Relaxed structures: Ru3Os on amorphous Al2O3

The learned potential PET-MAD made the oxide and the electrode by melting and quenching. DFT then relaxed the atoms toward forces of 0.1 eV/Å.

A periodic stack of oxide and electrode (Al58O87Os22Ru67), relaxed in r2SCAN:
234
Lattice="10.5 0 0 0 10.5 0 0 0 28.2635" pbc="T T T"
O 4.414 9.992 0.084
O 8.85 2.146 0.217
Al 1.62 2.833 0.172
O 0.847 6.408 0.193
O 6.461 6.449 0.425
O 3.271 2.221 0.54
O 9.075 5.548 0.473
O 8.873 8.086 0.502
Al 8.344 9.866 0.468
Al 4.647 1.057 0.688
O 0.273 3.702 0.991
Al 5.099 5.516 1.033
O 0.895 1.038 1.157
O 2.204 8.722 1.342
O 3.472 6.058 1.373
Al 7.471 7.477 1.385
Al 0.005 5.353 1.569
O 6.867 9.068 1.554
O 8.479 0.321 2.026
Al 9.002 2.019 1.969
O 5.594 1.004 2.201
O 5.737 4.779 2.471
O 7.694 3.096 2.554
Al 0.771 0.735 2.839
O 1.079 5.997 2.837
Al 6.777 10.243 2.833
Al 7.614 4.865 3.046
Al 2.774 6.255 2.969
O 7.382 6.754 3.013
Al 2.051 9.109 2.953
Al 6.265 2.253 3.238
O 9.376 5.135 3.18
O 10.256 2.057 3.38
O 0.303 9.556 3.376
O 2.395 0.318 3.546
O 2.75 7.797 3.884
O 3.276 4.914 4.021
Al 5.102 4.705 4.136
O 7.077 0.974 4.189
O 5.971 9.104 4.16
O 4.993 2.913 4.272
Al 0.059 5.834 4.286
Al 6.546 7.423 4.417
O 6.959 4.521 4.674
O 5.186 6.368 4.859
Al 10.498 2.711 5.049
Al 10.445 9.123 5.064
O 0.722 4.404 5.196
O 0.292 7.361 5.175
Al 2.375 0.524 5.346
Al 2.481 4.621 5.616
Al 2.309 7.888 5.643
Al 5.199 9.752 5.697
O 4.113 0.7 5.772
Al 7.71 1.021 5.825
O 1.272 1.777 5.758
O 8.888 2.488 5.773
O 1.562 9.491 5.806
O 9.069 9.953 5.8
O 7.404 7.492 5.943
Al 4.771 2.371 5.957
Al 7.59 3.709 6.087
O 4.065 8.473 6.19
O 2.75 6.274 6.286
O 6.473 2.371 6.468
O 3.615 3.6 6.496
Al 4.483 6.772 6.46
O 6.674 10.187 6.603
Al 7.948 8.965 6.774
O 8.06 4.965 7.156
O 5.578 6.333 7.686
Al 7.378 6.517 7.691
O 8.271 8.026 8.177
Ru 1.013 1.966 8.547
Ru 3.031 3.82 8.723
Ru 8.311 3.937 8.976
Ru 4.65 6.122 9.603
Ru 0.829 7.712 10.028
Ru 1.169 10.373 9.992
Ru 10.241 2.947 10.149
Ru 9.945 5.42 10.099
Ru 2.024 5.368 10.213
Ru 6.993 5.817 10.232
Ru 3.324 8.091 10.179
Ru 8.717 8.134 10.244
Os 4.059 10.396 10.201
Ru 2.735 1.893 10.287
Ru 9.089 0.509 10.353
Ru 6.045 8.502 10.411
Ru 6.328 0.792 10.561
Ru 6.815 3.311 10.612
Ru 4.311 3.832 10.77
Os 10.306 9.334 11.908
Os 0.314 1.511 12.086
Ru 0.64 4.357 12.13
Ru 10.063 6.768 12.086
Ru 7.658 9.686 12.102
Ru 7.408 7.127 12.179
Ru 4.645 7.347 12.183
Ru 8.14 1.908 12.326
Ru 8.452 4.619 12.319
Ru 1.952 7.711 12.306
Ru 2.316 10.377 12.395
Ru 5.005 10.049 12.476
Ru 5.357 2.274 12.605
Ru 5.72 4.955 12.593
Ru 2.697 2.67 12.665
Ru 3.027 5.314 12.712
Ru 9.308 0.273 14.006
Ru 8.932 8.138 14.02
Ru 9.715 3.028 14.105
Os 6.286 8.428 14.079
Os 6.719 0.609 14.164
Ru 3.531 8.842 14.233
Os 3.852 1.012 14.331
Os 7.054 3.403 14.274
Os 0.875 9.119 14.324
Ru 10.042 5.738 14.375
Ru 1.237 1.286 14.479
Os 4.314 3.774 14.484
Ru 7.374 6.044 14.473
Ru 1.618 4.119 14.605
Ru 4.631 6.439 14.633
Os 1.949 6.756 14.746
Ru 8.212 1.733 16.023
Os 7.869 9.571 15.974
Ru 5.162 9.883 16.024
Ru 5.458 2.114 16.198
Os 8.598 4.466 16.16
Ru 2.458 10.215 16.242
Os 5.995 4.744 16.325
Ru 10.278 0.103 16.388
Ru 2.794 2.493 16.372
Ru 8.952 7.107 16.362
Ru 0.097 2.772 16.546
Ru 6.263 7.472 16.513
Ru 3.176 5.159 16.587
Os 3.48 7.8 16.66
Os 0.529 5.544 16.783
Os 0.839 8.174 16.868
Os 4.018 0.872 18.018
Os 7.153 3.147 18.036
Ru 1.396 1.139 18.167
Ru 4.435 3.476 18.158
Os 7.512 5.742 18.21
Ru 1.689 3.837 18.278
Ru 4.86 6.3 18.314
Ru 9.238 1.45 18.438
Os 7.84 9.658 18.395
Ru 2.124 6.553 18.519
Ru 5.095 9.094 18.451
Ru 9.512 4.078 18.61
Ru 9.842 7.099 18.706
Ru 2.549 9.281 18.772
Os 10.333 9.676 18.825
Ru 6.343 1.077 19.071
Ru 6.818 7.733 19.509
Os 2.857 2.219 19.988
Ru 0.377 2.597 20.158
Ru 3.959 7.616 20.204
Ru 4.097 0.06 20.352
Ru 1.274 0.263 20.531
Al 6.79 5.092 20.593
O 2.361 6.025 20.576
O 9.946 7.294 20.897
O 6.242 1.492 21.071
Al 3.422 4.531 21.126
O 5.259 4.351 21.301
O 7.125 6.764 21.378
Al 0.88 6.493 21.503
O 7.729 3.978 21.669
Al 9.473 3.732 22.039
Al 8.616 7.681 21.954
O 7.585 9.144 22.047
Al 6.745 0.196 22.167
Al 6.223 3.021 22.226
O 4.336 7.244 22.188
O 0.225 5.022 22.35
Al 5.953 8.018 22.332
O 5.255 9.753 22.626
O 2.897 4.909 22.847
O 1.524 7.417 22.881
O 7.17 1.513 23.297
O 4.506 1.816 23.409
Al 3.12 6.665 23.412
O 9.178 7.301 23.592
O 9.475 3.17 23.713
Al 1.338 4.664 23.722
O 6.557 7.181 23.785
O 6.037 3.864 23.891
Al 4.299 10.417 23.967
Al 8.401 2.047 24.439
Al 3.094 2.269 24.432
Al 5.939 5.571 24.357
O 2.643 0.554 24.464
O 1.558 3.085 24.467
Al 0.258 7.301 24.455
O 3.48 8.725 24.728
Al 5.687 2.193 24.826
O 4.303 6.194 24.771
O 1.381 5.993 24.864
O 0.453 9.062 24.94
Al 7.952 7.391 25.005
O 5.453 0.332 25.248
O 9.71 1.08 25.184
O 7.964 9.225 25.34
Al 2.059 9.647 25.292
Al 0.235 2.582 25.579
O 7.237 2.229 25.737
O 4.169 2.796 25.738
O 7.077 5.872 25.722
Al 9.543 9.887 25.733
Al 4.334 7.594 25.844
O 9.518 7.175 26.065
Al 6.465 9.799 26.252
O 9.978 3.867 26.404
O 5.798 8.226 26.411
O 1.129 1.859 26.988
O 1.992 9.785 27.047
Al 6.668 5.32 27.297
O 3.266 7.369 27.262
Al 7.252 2.085 27.523
Al 4.114 3.257 27.458
O 9.797 10.047 27.498
O 7.244 0.186 27.575
O 7.484 3.901 27.701
O 2.501 4.242 27.652
O 4.974 4.823 27.68
Al 0.803 0.343 27.827
Al 9.791 6.924 27.762
Al 9.249 3.854 27.943
O 5.543 2.192 27.959
Al 2.478 5.955 28.014
Al 3.102 8.947 28.172

A periodic stack of oxide and electrode (Al58O87Os22Ru67), relaxed in r2SCAN:
234
Lattice="10.5 0 0 0 10.5 0 0 0 28.0311" pbc="T T T"
O 9.492 0.302 0.023
O 6.681 1.778 0.227
O 1.909 1.028 0.322
O 6.35 6.846 0.514
Al 1.702 7.243 0.717
O 1.734 9.072 0.729
Al 7.83 0.537 0.854
O 3.644 7.308 0.963
Al 10.356 9.253 0.954
O 4.66 2.93 1.094
Al 6.495 3.438 1.148
O 10.334 2.455 1.236
Al 0.952 3.913 1.273
O 1.822 5.599 1.449
O 0.026 7.535 1.583
Al 1.959 0.048 1.761
O 9.908 4.673 1.94
Al 6.7 6.494 2.246
O 6.207 4.824 2.328
O 7.511 2.793 2.432
O 8.226 10.428 2.413
Al 3.711 2.582 2.549
Al 9.238 3.104 2.493
O 0.378 10.236 2.498
Al 9.958 6.274 2.632
O 2.185 3.488 2.684
Al 3.999 7.468 2.681
O 3.244 0.816 2.83
Al 2.197 5.211 3.114
O 8.263 6.672 3.051
O 5.7 7.717 3.072
Al 9.511 0.282 3.541
O 3.664 5.984 3.618
O 3.183 8.7 3.635
O 0.778 5.961 3.825
O 9.666 2.049 3.852
Al 6.646 3.739 3.909
O 4.717 2.982 3.957
Al 3.79 10.309 4.196
O 8.434 4.398 4.301
Al 5.896 8.428 4.746
O 5.541 10.173 4.65
Al 7.934 6.094 4.817
O 6.262 5.351 4.899
O 9.348 9.956 5.138
O 7.168 2.44 5.181
Al 4.588 5.785 5.221
Al 9.027 3.01 5.268
O 7.369 7.836 5.373
Al 3.867 2.943 5.594
Al 0.525 5.904 5.594
O 9.454 6.697 5.635
O 4.566 7.543 5.606
Al 2.883 8.198 5.556
O 2.973 9.964 5.744
Al 6.295 1.023 5.81
O 0.163 4.172 5.754
Al 8.965 8.382 5.934
O 2.323 2.072 5.955
O 3.73 4.573 6.051
O 1.735 7.065 6.088
O 4.692 1.549 6.311
O 9.808 1.899 6.46
Al 0.846 2.806 6.608
Al 9.134 0.298 6.921
O 7.356 0.311 6.978
Al 3.151 0.74 7.034
O 9.441 8.995 7.494
O 1.403 3.406 8.109
Ru 7.787 3.812 8.055
Ru 4.855 9.715 9.058
Ru 2.128 10.014 9.101
Ru 4.61 7.054 9.176
Os 9.972 0.031 9.325
Ru 1.917 7.317 9.282
Os 7.24 0.241 9.368
Ru 4.176 4.218 9.356
Ru 9.656 7.875 9.414
Os 3.916 1.496 9.525
Ru 6.968 8.021 9.504
Ru 1.254 1.92 9.617
Os 1.457 4.585 9.641
Ru 8.904 2.368 9.685
Ru 9.119 5.005 9.71
Ru 6.529 5.306 9.726
Ru 6.253 2.703 9.818
Os 3.478 8.591 10.917
Ru 3.119 5.933 11.066
Ru 0.416 6.338 11.138
Os 0.833 8.87 11.078
Os 8.531 9.38 11.197
Ru 2.778 3.224 11.347
Ru 5.894 9.691 11.346
Ru 2.481 0.508 11.44
Ru 8.252 6.772 11.395
Os 0.038 3.5 11.475
Ru 5.563 7.026 11.5
Os 7.831 3.89 11.602
Ru 10.311 0.859 11.662
Ru 7.497 1.268 11.733
Ru 5.148 4.27 11.687
Os 4.836 1.59 11.903
Ru 2.024 7.492 12.999
Ru 9.877 7.851 13.146
Ru 1.705 4.862 13.182
Ru 9.512 5.146 13.266
Ru 7.071 8.297 13.263
Ru 1.327 2.115 13.377
Ru 6.76 5.64 13.378
Ru 4.385 8.624 13.439
Ru 9.14 2.41 13.472
Os 4.097 5.926 13.547
Ru 1.04 9.912 13.508
Ru 6.379 2.852 13.563
Os 8.842 10.256 13.644
Ru 6.051 0.21 13.763
Ru 3.693 3.193 13.764
Ru 3.389 0.536 13.943
Ru 0.579 6.453 15.02
Ru 8.412 6.775 15.081
Ru 0.245 3.763 15.235
Ru 8.107 4.069 15.316
Os 5.662 7.194 15.257
Os 10.426 1.031 15.355
Ru 7.751 1.363 15.52
Ru 5.335 4.525 15.474
Ru 2.972 7.54 15.458
Os 10.096 8.835 15.515
Os 2.653 4.801 15.592
Os 7.435 9.192 15.67
Ru 4.935 1.761 15.782
Os 4.625 9.646 15.834
Ru 2.291 2.117 15.853
Ru 1.944 9.952 16.061
Ru 9.607 5.326 17.025
Ru 9.327 2.733 17.249
Ru 6.653 3.072 17.246
Ru 6.999 5.712 17.203
Ru 4.246 6.093 17.188
Os 6.326 0.236 17.382
Ru 3.949 3.507 17.406
Os 8.715 7.749 17.437
Ru 8.918 10.489 17.432
Ru 0.978 7.097 17.47
Ru 1.209 3.83 17.641
Ru 3.543 0.696 17.665
Ru 0.798 1.11 17.741
Ru 5.945 8.101 17.772
Ru 3.384 8.447 17.806
Os 1.428 9.493 18.794
Ru 8.168 4.303 19.032
Ru 2.452 5.684 19.027
Ru 5.595 4.561 19.183
Ru 7.689 9.363 19.166
Ru 0.004 5.533 19.321
Ru 10.05 7.956 19.431
Os 4.658 6.77 19.54
Ru 7.419 6.753 19.496
Al 2.935 0.051 20.635
O 4.29 1.263 20.813
O 1.652 9.329 20.939
O 7.205 0.403 21.038
O 4.398 3.883 21.203
O 7.108 8.088 21.186
O 9.599 2.946 21.327
O 1.895 1.474 21.382
Al 5.506 0.303 21.624
Al 8.52 1.605 21.589
O 4.309 9.429 21.568
Al 8.286 9.384 21.63
O 9.62 0.248 21.693
Al 3.355 2.542 21.677
Al 7.002 6.459 21.947
Al 0.667 2.6 22.024
Al 0.361 9.598 22.032
O 5.077 6.576 22.074
O 9.705 8.259 22.239
O 1.937 3.819 22.373
Al 5.047 4.837 22.446
O 6.807 4.673 22.524
Al 4.27 8.051 22.639
O 5.713 0.767 23.296
O 7.946 2.001 23.268
O 7.856 9.532 23.363
O 3.64 2.329 23.543
O 7.608 6.859 23.589
Al 7.772 3.728 23.65
O 2.841 7.999 23.746
O 0.333 2.168 23.808
O 0.765 9.875 23.756
Al 2.803 3.839 23.894
Al 8.875 8.096 23.89
O 4.329 4.784 24.104
O 5.226 8.342 24.133
Al 7.338 0.503 24.209
O 9.202 4.329 24.505
Al 1.364 8.441 24.587
Al 0.061 0.679 24.721
Al 4.696 1.353 24.657
O 10.376 7.528 24.831
Al 6.552 7.485 24.877
Al 0.115 3.453 24.997
O 6.881 3.79 25.212
O 1.69 4.298 25.191
Al 3.81 8.827 25.168
O 3.607 0.104 25.258
O 8.938 0.271 25.305
O 6.196 0.509 25.638
O 7.912 8.296 25.641
Al 5.216 4.462 25.681
O 6.11 6.163 26.028
O 4.635 2.74 26.106
O 2.205 8.849 26.087
O 1.026 0.926 26.151
Al 8.38 4.002 26.261
O 9.769 2.897 26.497
Al 10.166 7.003 26.524
O 4.863 8.391 26.632
Al 8.638 9.637 26.691
Al 2.507 0.077 26.827
Al 2.19 4.918 26.837
O 8.919 5.777 26.758
O 3.93 5.39 26.872
Al 5.688 9.949 26.964
O 1.254 6.442 27.126
Al 7.304 6.02 27.353
O 9.822 8.485 27.385
Al 4.719 6.888 27.606
O 4.309 0.312 27.696
Al 0.326 1.787 27.666
Al 4.967 1.94 27.673
O 1.543 3.577 27.709
O 7.203 4.295 27.747
O 7.198 9.724 27.815

A periodic stack of oxide and electrode (Al58O87Os22Ru67), relaxed in r2SCAN:
234
Lattice="10.5 0 0 0 10.5 0 0 0 28.5377" pbc="T T T"
O 8.637 8.735 0.137
O 0.924 1.009 0.294
O 6.387 0.348 0.373
O 8.595 2.205 0.53
O 6.041 7.736 0.463
Al 6.775 6.175 0.639
Al 6.956 9.184 0.75
Al 9.744 7.497 0.786
Al 10.114 1.717 1.221
Al 3.714 6.277 1.231
Al 2.425 1.661 1.266
O 5.277 5.288 1.327
Al 2.285 8.996 1.434
O 8.317 6.65 1.621
O 0.77 7.967 1.724
Al 7.413 1.211 1.761
O 3.406 3.006 1.951
O 2.607 0.091 2.202
O 6.314 2.478 2.208
O 3.516 7.87 2.18
Al 5.082 3.65 2.253
O 2.444 5.467 2.26
O 0.911 2.344 2.393
O 7.239 9.859 2.421
O 9.183 1.077 2.623
Al 1.357 6.694 2.947
O 10.333 5.915 3.317
Al 8.588 6.239 3.27
Al 2.66 3.832 3.376
Al 10.452 1.542 3.755
O 4.402 4.361 3.772
O 8.211 4.639 3.899
Al 2.616 0.421 3.951
Al 3.894 7.981 4.031
Al 7.19 9.124 4.012
O 8.362 7.699 4.249
O 5.762 8.083 4.194
O 2.026 7.575 4.311
O 2.971 2.091 4.383
O 0.913 0.216 4.487
Al 10.203 4.59 4.529
O 3.667 9.698 4.635
O 1.541 4.508 4.666
O 10.09 2.828 4.845
O 5.737 2.475 5.423
Al 4.664 5.002 5.363
O 4.149 6.702 5.379
O 7.294 10.27 5.405
Al 7.735 4.457 5.624
Al 4.058 2.314 5.789
O 6.299 5.476 5.85
O 9.268 5.515 5.91
Al 5.793 7.32 5.88
Al 8.944 7.288 5.942
O 10.376 8.277 6.033
Al 6.976 1.478 6.098
Al 1.565 7.56 6.055
Al 0.496 9.975 6.13
O 8.128 2.873 6.406
O 3.625 3.972 6.379
Al 1.913 4.523 6.482
Al 3.73 9.77 6.463
Al 9.918 2.421 6.65
O 10 0.703 6.744
O 7.407 7.782 6.683
O 2.068 9.186 6.664
O 3.755 0.958 6.831
O 5.149 8.788 6.802
O 1.671 6.143 6.963
O 0.838 3.337 7.168
Al 6.802 9.48 7.198
O 6.522 0.682 7.601
Ru 4.692 1.177 8.795
Ru 7.517 7.565 9.09
Ru 1.21 2.979 9.298
Ru 6.807 3.087 9.409
Ru 4.229 3.62 9.374
Ru 9.321 2.695 9.504
Ru 10.068 7.318 9.523
Ru 8.432 5.057 9.92
Ru 6.342 10.239 9.892
Os 0.87 9.699 10.018
Os 5.933 5.456 10.117
Ru 8.788 9.57 10.084
Ru 2.662 1.302 10.206
Ru 2.196 5.228 10.244
Ru 3.582 9.319 10.205
Ru 5.848 7.999 10.883
Ru 5.207 1.991 11.098
Os 7.873 1.407 11.17
Os 1.49 7.678 11.23
Ru 0.023 1.162 11.287
Ru 3.805 6.899 11.396
Os 8.42 7.398 11.421
Ru 10.382 5.696 11.476
Ru 1.739 3.21 11.739
Ru 7.005 3.844 11.79
Ru 4.211 4.353 11.773
Ru 9.519 3.329 12.019
Ru 4.71 10.188 12.147
Ru 10.04 9.305 12.299
Ru 7.37 9.675 12.319
Os 2.089 10.216 12.252
Os 5.975 6.065 12.657
Ru 2.16 5.508 12.821
Os 3.552 1.799 13.04
Os 8.5 5.603 13.285
Os 6.454 1.501 13.418
Ru 9.041 0.986 13.482
Ru 0.014 7.155 13.597
Ru 2.555 7.937 13.579
Ru 5.42 8.319 13.595
Os 0.944 1.838 13.702
Ru 5.504 3.865 14.025
Ru 0.143 4.23 14.186
Ru 8.253 8.164 14.222
Ru 8.119 3.384 14.256
Ru 3.533 10.056 14.545
Ru 2.842 3.759 14.585
Ru 4.111 6.031 14.589
Ru 0.796 9.771 14.683
Ru 6.665 6.228 15.16
Ru 1.536 6.051 15.343
Os 6.077 10.152 15.293
Ru 4.583 1.806 15.406
Ru 8.7 10.296 15.671
Ru 9.314 5.826 15.768
Os 9.91 2.25 15.866
Ru 1.967 1.339 15.98
Os 7.204 1.859 16.018
Ru 4.894 7.964 16.085
Ru 2.414 8.311 16.121
Os 4.728 4.121 16.498
Ru 10.097 8.215 16.454
Ru 1.522 3.79 16.669
Ru 7.505 8.137 16.684
Os 7.427 4.341 16.779
Os 4.078 10.363 17.127
Ru 3.241 5.975 17.301
Os 1.259 9.919 17.532
Ru 5.861 6.169 17.629
Ru 9.767 4.162 17.82
Os 6.691 10.487 17.775
Os 0.819 6.357 17.873
Os 3.31 2.335 17.958
Ru 5.954 2.501 18.147
Ru 9.388 10.321 18.129
Ru 0.722 1.847 18.18
Ru 8.471 2.018 18.262
Os 8.581 6.402 18.281
Ru 2.891 8.347 18.644
Ru 5.337 8.495 18.614
Ru 1.866 4.226 19.049
Ru 4.427 4.473 19.023
Ru 10.45 8.251 19.205
Ru 7.781 8.71 19.232
Ru 2.731 0.361 19.338
Ru 7.434 4.239 19.359
Ru 2.513 6.416 19.895
Ru 6.701 6.603 19.942
Ru 10.29 5.591 20.043
Al 8.61 10.149 21.113
Al 8.411 2.37 21.253
O 0.08 9.182 21.269
O 9.718 1.041 21.383
O 2.674 10.375 21.562
O 7.352 0.862 21.681
O 7.055 3.687 21.686
O 4.831 1.654 21.822
O 3.093 6.921 21.793
Al 0.775 0.289 21.874
Al 3.475 8.709 21.923
O 1.482 2.085 21.972
O 6.85 6.323 21.961
O 9.701 6.295 21.987
O 5.293 9.124 21.977
O 3.825 4.054 22.071
Al 3.13 1.594 22.236
Al 5.407 3.321 22.234
O 9.429 3.64 22.173
Al 8.232 5.119 22.235
Al 9.854 8.024 22.346
Al 5.853 0.312 22.356
Al 6.673 8.013 22.415
O 8.259 8.841 22.464
Al 0.541 3.323 22.8
Al 2.978 5.42 22.758
O 1.262 4.959 23.159
O 0.898 10.367 23.631
O 3.187 8.512 23.723
O 0.28 7.718 23.85
O 3.165 1.535 24.017
O 5.566 3.172 24.012
O 8.518 5.651 24.012
Al 10.388 5.962 23.954
O 5.667 0.296 24.108
O 6.184 7.704 24.14
O 3.929 5.777 24.278
O 0.508 2.681 24.451
Al 4.402 7.49 24.581
Al 1.564 8.817 24.604
Al 1.58 1.099 24.768
Al 4.738 1.762 24.881
Al 7.313 6.54 25.035
Al 4.971 4.484 25.09
O 0.168 5.412 25.678
O 6.157 5.506 25.747
Al 5.763 9.829 25.65
O 2.104 10.098 25.773
O 4.028 3.237 25.92
O 1.974 7.463 25.994
Al 0.4 3.507 26.05
O 4.571 8.451 26.09
O 8.499 7.112 26.258
O 7.288 9.551 26.312
O 4.975 0.748 26.375
O 1.431 1.858 26.487
Al 8.745 8.868 26.848
O 10.257 9.676 26.786
O 9.322 3.719 26.863
Al 9.211 5.596 26.994
Al 2.825 2.846 27.091
Al 1.476 6.068 27.06
Al 3.131 8.217 27.111
O 1.755 4.262 27.169
Al 1.196 0.01 27.291
O 6.3 2.845 27.634
Al 5.365 1.448 27.937
Al 7.891 3.361 27.903
O 7.798 5.157 28.148
O 10.444 6.407 28.082
O 3.001 6.678 28.162
O 3.552 1.806 28.334
O 2.399 9.357 28.259

A periodic stack of oxide and electrode (Al58O87Os22Ru67), relaxed in r2SCAN:
234
Lattice="10.5 0 0 0 10.5 0 0 0 27.7668" pbc="T T T"
Al 2.326 3.995 0.037
O 8.548 0.187 0.237
Al 7.714 6.96 0.545
O 8.333 2.743 0.646
Al 5.117 4.891 0.596
O 4.792 0.716 0.805
O 3.376 5.13 0.833
O 6.019 6.351 0.846
O 3.848 8.488 0.99
Al 2.143 7.647 1.111
O 0.678 6.397 1.21
Al 3.063 10.169 1.228
O 5.588 3.261 1.262
Al 0.909 2.017 1.462
O 7.053 8.498 1.508
O 1.452 3.665 1.554
Al 5.36 7.96 1.838
Al 8.764 0.586 1.907
O 1.546 9.207 1.855
O 2.437 1.22 1.998
Al 7.255 3.012 1.98
O 8.57 6.7 2.178
Al 5.563 0.679 2.413
O 7.219 1.226 2.514
Al 2.272 5.063 2.452
O 10.142 1.566 2.561
Al 10.189 6.227 2.705
O 2.664 6.794 2.664
O 9.362 9.623 2.661
Al 8.248 8.326 2.851
O 5.221 9.563 3.005
Al 3.102 2.273 3.303
O 3.442 4.03 3.362
O 7.572 3.955 3.372
O 5.165 6.982 3.394
Al 0.652 9.105 3.485
O 0.772 5.149 3.633
O 4.689 1.604 3.651
O 10.146 7.616 3.885
Al 3.458 7.383 4.179
Al 0.097 1.431 4.268
Al 6.625 6.481 4.35
O 1.739 2.07 4.402
O 7.239 8.223 4.35
O 2.222 8.715 4.407
Al 5.788 9.229 4.675
O 0.18 10.263 4.795
Al 4.217 4.545 4.931
O 8.215 5.994 4.994
Al 7.481 4.098 5.132
O 9.282 2.067 5.214
O 5.862 5.095 5.151
O 3.052 5.874 5.189
Al 1.365 5.257 5.317
O 6.342 0.18 5.472
Al 5.071 1.602 5.457
Al 9.458 7.129 5.511
O 4.407 8.461 5.473
O 6.636 2.544 5.726
O 3.928 3.047 5.787
Al 2.943 9.476 5.871
O 3.518 0.642 5.979
Al 7.791 1.2 5.987
Al 2.372 2.169 6.174
O 0.441 6.405 6.218
O 1.164 3.78 6.264
O 8.63 4.045 6.56
Al 10.411 10.13 6.616
Al 10.06 2.92 6.711
O 9.655 8.414 6.728
O 0.847 1.33 6.798
O 1.575 9.181 7.025
O 8.865 0.429 7.149
Al 0.652 7.622 7.565
Ru 7.665 3.875 8.317
Ru 1.275 4.607 8.559
Os 1.479 1.629 8.817
Ru 5.237 5.298 8.995
Ru 5.807 2.372 9.06
Ru 3.434 3.343 9.129
Ru 3.585 7.557 9.071
Os 9.872 2.953 9.24
Os 6.221 7.81 9.262
Ru 1.695 9.597 9.306
Ru 9.7 0.33 9.398
Ru 8.764 8.323 9.402
Ru 6.766 10.418 9.473
Ru 7.643 5.806 9.747
Os 0.659 6.959 9.998
Ru 3.563 0.944 10.102
Ru 2.99 5.61 10.369
Ru 4.632 9.249 10.522
Ru 7.679 2.833 10.662
Ru 1.478 3.455 10.809
Ru 9.695 4.759 10.907
Ru 5.06 3.787 11.086
Ru 10.49 9.139 11.193
Ru 1.38 0.803 11.291
Ru 5.558 6.301 11.317
Os 2.441 8.165 11.402
Ru 8.207 0.419 11.537
Ru 5.754 1.331 11.528
Ru 7.13 8.623 11.467
Ru 9.095 7.046 11.59
Ru 9.881 2.371 11.714
Ru 3.339 2.317 12.293
Os 7.347 4.735 12.257
Ru 1.159 5.886 12.265
Os 3.479 10.331 12.601
Ru 3.463 4.88 12.766
Ru 4.816 8.136 12.857
Ru 7.757 2.198 13.291
Ru 8.93 9.142 13.306
Ru 1.188 3.337 13.425
Ru 6.487 10.222 13.407
Ru 9.627 4.907 13.498
Os 10.211 0.933 13.634
Ru 1.25 9.344 13.584
Ru 5.42 3.469 13.659
Ru 7.489 6.96 13.653
Ru 2.603 7.045 14.014
Ru 5.059 5.933 14.338
Ru 10.376 7.177 14.278
Ru 4.721 1.278 14.46
Ru 2.107 1.01 14.672
Os 7.467 4.502 14.862
Ru 3.565 9.336 14.985
Ru 9.663 2.928 15.089
Ru 5.926 8.372 15.09
Os 8.24 0.395 15.182
Os 3.17 3.441 15.163
Ru 1.107 5.054 15.349
Ru 8.603 8.35 15.764
Ru 6.834 2.333 15.97
Os 9.275 5.789 16.123
Os 1.596 8.183 16.111
Ru 0.077 10.327 16.056
Ru 3.365 6.11 16.266
Ru 6.814 6.496 16.344
Ru 5.82 10.397 16.509
Os 5.248 4.427 16.584
Os 1.173 2.234 16.808
Ru 4.445 1.993 16.977
Os 2.589 0.064 17.066
Ru 9.152 2.072 17.348
Ru 4.491 8.146 17.299
Ru 8.387 10.24 17.646
Os 2.839 4.037 17.666
Ru 10.351 4.246 17.741
Os 7.478 4.012 17.84
Ru 1.216 6.268 17.79
Os 10.205 8.455 17.895
Ru 6.971 8.396 18.135
Ru 6.678 1.613 18.433
Ru 0.46 0.345 18.524
Os 8.573 6.551 18.469
Os 5.917 5.969 18.577
Os 4.634 0.07 18.721
Ru 2.156 8.535 18.651
Ru 2.718 1.754 18.937
Ru 3.484 6.359 18.929
Ru 5.018 3.651 19.01
Ru 5.131 8.484 19.745
O 9.291 6.292 20.332
Al 9.949 8.005 20.502
O 0.09 0.757 20.646
O 2.868 0.814 20.855
O 1.19 8.49 21.108
O 7.893 1.911 21.16
Al 1.438 10.286 21.15
Al 9.565 1.858 21.502
Al 3.739 2.077 21.65
O 5.135 3.235 21.596
O 10.232 3.577 21.574
Al 9.198 5.092 21.583
O 6.079 8.139 21.56
O 8.965 8.688 21.73
Al 6.857 2.985 21.975
O 7.557 4.574 22.018
O 3.402 6.112 22.036
O 2.752 3.484 22.136
O 0.861 6.004 22.065
Al 1.224 4.278 22.268
Al 4.795 7.23 22.3
Al 2.061 7.367 22.275
O 3.558 8.526 22.513
Al 7.46 8.752 22.549
Al 4.234 4.575 22.572
O 1.661 10.484 22.958
O 5.549 5.787 23.055
O 9.106 5.987 23.13
O 4.181 1.14 23.184
O 9.614 1.28 23.291
Al 7.345 5.827 23.409
Al 3.362 10.052 23.353
O 7.097 10.175 23.413
O 6.76 2.342 23.697
Al 0.182 6.207 23.89
O 7.149 7.585 23.942
Al 7.941 1.013 23.983
O 0.878 4.495 23.985
Al 0.549 0.662 24.131
O 1.402 7.565 24.051
O 4.511 3.838 24.246
Al 5.107 2.154 24.341
O 3.4 9.456 25.021
O 1.277 2.011 25.089
O 7.215 5.031 25.055
Al 5.402 5.014 25.321
Al 0.573 3.606 25.419
O 9.999 6.123 25.532
Al 1.787 8.593 25.515
O 0.801 10.108 25.539
Al 6.431 7.813 25.564
O 8.253 0.777 25.726
O 5.149 6.674 25.737
O 4.938 1.407 25.943
O 9.389 3.329 25.929
Al 8.674 4.98 26.032
O 5.958 9.459 26.235
Al 4.384 10.221 26.336
Al 1.657 1.044 26.568
O 1.172 4.656 26.733
O 5.143 4.047 26.791
O 7.828 8.024 26.752
Al 7.673 9.841 26.766
O 1.543 7.602 27.008
Al 9.012 1.841 27.082
Al 0.252 6.223 27.183
O 2.799 10.363 27.235
O 2.924 2.464 27.281
Al 4.741 2.332 27.536
O 0.328 1.598 27.617
O 8.854 5.727 27.614
